Relaxed point defects in PbAl12O19 (P63/mmc)

Each is one defect in a periodic cell, named by the atoms that it adds and removes. Nearby atoms may have rearranged, and its site needn't be the most stable one. Unless it was free, the lattice is the bulk crystal's, which may come from another functional.

One O vacancy (Al72O113Pb6), relaxed in r2SCAN:
191
Lattice="-8.3686 -4.8316 0 8.3686 -4.8316 0 0 0 21.957" pbc="T T T"
Al -2.787 -8.051 0.621
Al -5.579 -3.225 0.613
Al -0.003 -3.22 0.621
O -2.787 -6.324 1.135
O 2.79 -6.331 1.12
O -7.074 -4.086 1.136
O -4.084 -4.086 1.136
O -1.495 -4.086 1.14
O 1.492 -4.086 1.119
O 4.087 -4.086 1.119
O 7.074 -4.086 1.14
O -0.002 -1.492 1.135
O 0.008 -6.443 1.19
O 5.571 -6.443 1.19
O 2.79 -1.617 1.172
Al 0.001 -8.036 2.383
Al -4.188 -5.658 2.365
Al -1.379 -5.637 2.395
Al 1.387 -5.643 2.367
Al 4.192 -5.643 2.367
Al 6.958 -5.637 2.395
Al -2.79 -3.204 2.383
Al 2.79 -3.21 2.361
Al 1.398 -0.826 2.365
O -1.382 -7.238 3.227
O 1.408 -7.247 3.233
O 4.171 -7.247 3.233
O -5.579 -4.878 3.216
O 0.012 -4.842 3.241
O 2.79 -4.83 3.238
O 5.567 -4.842 3.241
O -1.408 -2.406 3.227
O 1.404 -2.416 3.218
O 4.175 -2.416 3.218
O 0.008 -9.657 3.284
O -2.797 -4.826 3.284
Al -5.579 -3.317 4.125
Al -2.779 -8.028 4.184
Al -0.01 -3.197 4.184
Al -0.001 -9.64 5.489
O 1.538 -8.699 5.489
O -2.825 -6.568 5.489
Pb 0.159 -6.364 5.489
Pb 5.42 -6.364 5.489
Al 2.79 -4.915 5.489
Al -2.789 -4.809 5.489
O -4.328 -3.867 5.489
O -1.248 -3.946 5.489
O 1.308 -3.892 5.489
O 4.271 -3.892 5.489
O 6.827 -3.946 5.489
Pb 2.79 -1.774 5.489
O 0.035 -1.736 5.489
Al -2.779 -8.028 6.794
Al -0.01 -3.197 6.794
Al -5.579 -3.317 6.853
O 0.008 -9.657 7.695
O 1.408 -7.247 7.745
O 4.171 -7.247 7.745
O -2.797 -4.826 7.695
O 0.012 -4.842 7.738
O 2.79 -4.83 7.741
O 5.567 -4.842 7.738
O -1.382 -7.238 7.752
O -5.579 -4.878 7.763
O -1.408 -2.406 7.752
O 1.404 -2.416 7.761
O 4.175 -2.416 7.761
Al 0.001 -8.036 8.596
Al -4.188 -5.658 8.614
Al -1.379 -5.637 8.583
Al 1.387 -5.643 8.612
Al 4.192 -5.643 8.612
Al 6.958 -5.637 8.583
Al -2.79 -3.204 8.596
Al 2.79 -3.21 8.617
Al 1.398 -0.826 8.614
O 0.008 -6.443 9.788
O 5.571 -6.443 9.788
O -2.787 -6.324 9.843
O -7.074 -4.086 9.843
O -4.084 -4.086 9.843
O -1.495 -4.086 9.838
O 7.074 -4.086 9.838
O 2.79 -1.617 9.807
O -0.002 -1.492 9.843
O 2.79 -6.331 9.858
O 1.492 -4.086 9.859
O 4.087 -4.086 9.859
Al -2.787 -8.051 10.358
Al -5.579 -3.225 10.366
Al -0.003 -3.22 10.358
Al -2.787 -4.831 10.981
Al 2.79 -4.834 10.991
Al 8.366 -4.831 10.981
Al 0.002 -6.441 11.605
Al 5.577 -6.441 11.605
Al 2.79 -1.613 11.618
O 0 -8.168 12.118
O -4.082 -5.579 12.121
O -1.493 -5.578 12.118
O 1.495 -5.581 12.127
O 4.084 -5.581 12.127
O 7.072 -5.578 12.118
O -2.789 -3.336 12.118
O 2.79 -3.34 12.13
O 1.292 -0.747 12.121
O -2.787 -8.051 12.171
O -5.579 -3.225 12.175
O -0.002 -3.22 12.171
Al -2.788 -6.456 13.363
Al 2.79 -6.456 13.369
Al -6.963 -4.021 13.365
Al -4.196 -4.021 13.365
Al -1.383 -4.019 13.363
Al 1.383 -4.021 13.368
Al 4.196 -4.021 13.368
Al 6.962 -4.019 13.363
Al -0.001 -1.624 13.363
O -4.172 -7.254 14.218
O -1.405 -7.253 14.216
O 1.406 -7.256 14.22
O -5.579 -4.821 14.217
O -0.001 -4.818 14.219
O 5.58 -4.818 14.219
O -4.196 -2.425 14.22
O -1.384 -2.422 14.216
O 1.382 -2.422 14.218
O -2.788 -4.832 14.261
O 2.79 -4.833 14.268
O -0.001 0 14.261
Al 0 -6.442 15.162
Al -2.789 -1.611 15.162
Al 2.79 -1.611 15.162
O -0.002 -7.905 16.468
O -4.313 -5.711 16.468
O -1.266 -5.712 16.468
O 1.265 -5.712 16.468
O 4.314 -5.712 16.468
Al -2.789 -4.832 16.468
Al 2.79 -4.832 16.468
Pb -5.579 -3.222 16.468
Pb -0.001 -3.221 16.468
Pb 5.58 -3.221 16.468
O -2.788 -3.073 16.468
O 2.79 -3.072 16.468
O -1.523 -0.881 16.468
O 1.524 -0.879 16.468
Al 0 0 16.468
Al 0 -6.442 17.774
Al -2.789 -1.611 17.774
Al 2.79 -1.611 17.774
O -4.172 -7.254 18.717
O -1.405 -7.253 18.719
O 1.406 -7.256 18.716
O -5.579 -4.821 18.719
O -2.788 -4.832 18.675
O -0.001 -4.818 18.717
O 2.79 -4.833 18.667
O 5.58 -4.818 18.717
O -4.196 -2.425 18.716
O -1.384 -2.422 18.719
O 1.382 -2.422 18.717
O -0.001 0 18.675
Al -2.788 -6.456 19.572
Al 2.79 -6.456 19.567
Al -6.963 -4.021 19.571
Al -4.196 -4.021 19.571
Al -1.383 -4.019 19.572
Al 1.383 -4.021 19.568
Al 4.196 -4.021 19.568
Al 6.962 -4.019 19.572
Al -0.001 -1.624 19.572
O 0 -8.168 20.818
O -2.787 -8.051 20.764
O -4.082 -5.579 20.814
O -1.493 -5.578 20.818
O 1.495 -5.581 20.808
O 4.084 -5.581 20.808
O 7.072 -5.578 20.818
O -2.789 -3.336 20.818
O 2.79 -3.34 20.806
O -5.579 -3.225 20.76
O -0.002 -3.22 20.764
O 1.292 -0.747 20.814
Al 0.002 -6.441 21.331
Al 5.577 -6.441 21.331
Al 2.79 -1.613 21.318
Al 2.79 -4.834 21.945
Al -2.787 -4.831 21.955
Al 8.366 -4.831 21.955
